Relaxed point defects in Ag2CrO4 (Pnma)

Each is one defect in a periodic cell, named by the atoms that it adds and removes. Nearby atoms may have rearranged, and its site needn't be the most stable one. Unless it was free, the lattice is the bulk crystal's, which may come from another functional.

One O vacancy (Ag32Cr16O63), relaxed in r2SCAN:
111
Lattice="10.036 -6.9411 0 -20.072 0 0 -10.036 13.8822 -11.0106" pbc="T T T"
Ag -20.088 6.944 -10.968
Ag -20.088 10.408 -10.968
Ag -13.723 8.676 -10.944
Ag -3.602 8.676 -10.921
Cr -23.243 12.146 -10.878
Cr -13.207 12.148 -10.878
O -11.569 12.138 -10.544
O -21.605 12.156 -10.544
O -13.905 6.536 -10.192
O -3.848 6.559 -10.199
O -23.92 10.793 -10.199
O -13.905 10.816 -10.192
O -21.519 8.676 -9.657
O -11.58 8.676 -9.747
O -6.64 8.676 -9.576
O -16.539 8.676 -9.468
O -8.894 6.524 -9.108
O -18.887 6.582 -9.051
O -18.887 10.771 -9.051
O -8.894 10.829 -9.108
O -16.593 5.196 -8.686
O -6.557 5.216 -8.686
Cr -18.241 5.21 -8.392
Cr -8.205 5.201 -8.392
Ag -5.013 6.99 -8.294
Ag -8.72 8.676 -8.329
Ag -25.085 10.363 -8.294
Ag -5.006 3.504 -8.206
Ag -11.367 5.17 -8.163
Ag -1.331 5.241 -8.163
Ag -15.042 6.908 -8.206
Cr -11.896 8.676 -8.132
Cr -21.847 8.676 -8.042
Ag -18.502 8.676 -8.032
O -23.501 8.676 -7.77
O -13.547 8.676 -7.806
O -1.175 3.076 -7.45
O -11.211 7.336 -7.45
O -11.14 3.072 -7.333
O -21.176 7.34 -7.333
O -13.567 5.189 -7.03
O -3.531 5.222 -7.03
O -18.584 5.187 -6.774
O -8.548 5.225 -6.774
O -16.238 3.072 -6.384
O -6.427 3.091 -6.36
O -16.463 7.321 -6.36
O -6.202 7.339 -6.384
O 1.516 1.735 -5.953
Ag -9.407 0.353 -5.727
Cr -16.905 1.735 -5.672
Ag -9.407 3.117 -5.727
Cr -6.902 1.735 -5.583
Ag -20.091 3.491 -5.502
Ag -16.418 5.155 -5.534
Ag -6.382 5.257 -5.534
Ag -10.055 6.921 -5.502
Ag -13.663 1.735 -5.417
Ag -3.649 1.735 -5.421
Cr -13.258 5.212 -5.407
Cr -3.222 5.199 -5.407
O -21.667 5.168 -5.092
O -11.631 5.243 -5.092
O -13.935 -0.404 -4.703
O -3.954 -0.384 -4.75
O -13.935 3.874 -4.703
O -3.954 3.855 -4.75
O -11.578 1.735 -4.195
O -1.498 1.735 -4.228
O -16.55 1.735 -4.063
O -6.619 1.735 -3.984
O -8.995 -0.484 -3.601
O 1.191 -0.327 -3.569
O -18.881 3.797 -3.569
O -8.995 3.955 -3.601
O 3.447 -1.77 -3.194
O -6.589 -1.7 -3.194
Ag -8.842 1.735 -3.005
Cr -8.236 -1.77 -2.886
Cr 1.8 -1.701 -2.886
Ag -1.355 -1.751 -2.765
Ag -11.391 -1.72 -2.765
Ag -5.047 -3.455 -2.744
Ag 5.085 -3.431 -2.72
Ag -15.083 -0.015 -2.744
Ag -4.951 -0.04 -2.72
Ag -18.631 1.735 -2.719
Cr -11.911 1.735 -2.596
Cr -1.806 1.735 -2.61
O -13.565 1.735 -2.299
O -3.454 1.735 -2.3
O -11.171 -3.859 -1.922
O -1.199 -3.864 -1.9
O -11.235 0.393 -1.9
O -1.135 0.388 -1.922
O -13.508 -1.735 -1.489
O -3.472 -1.736 -1.489
O -8.547 -1.757 -1.27
O 1.489 -1.714 -1.27
O -6.194 -3.866 -0.786
O 3.881 -3.861 -0.839
O -16.23 0.395 -0.786
O -6.155 0.39 -0.839
O 1.539 -5.206 -0.607
O -8.501 -5.206 -0.354
Cr 3.163 -5.206 -0.196
Cr -6.854 -5.206 -0.071
Ag -16.416 -1.746 -0.056
Ag -6.38 -1.725 -0.056
Ag 0.008 -3.489 -0.016
Ag -10.028 0.019 -0.016
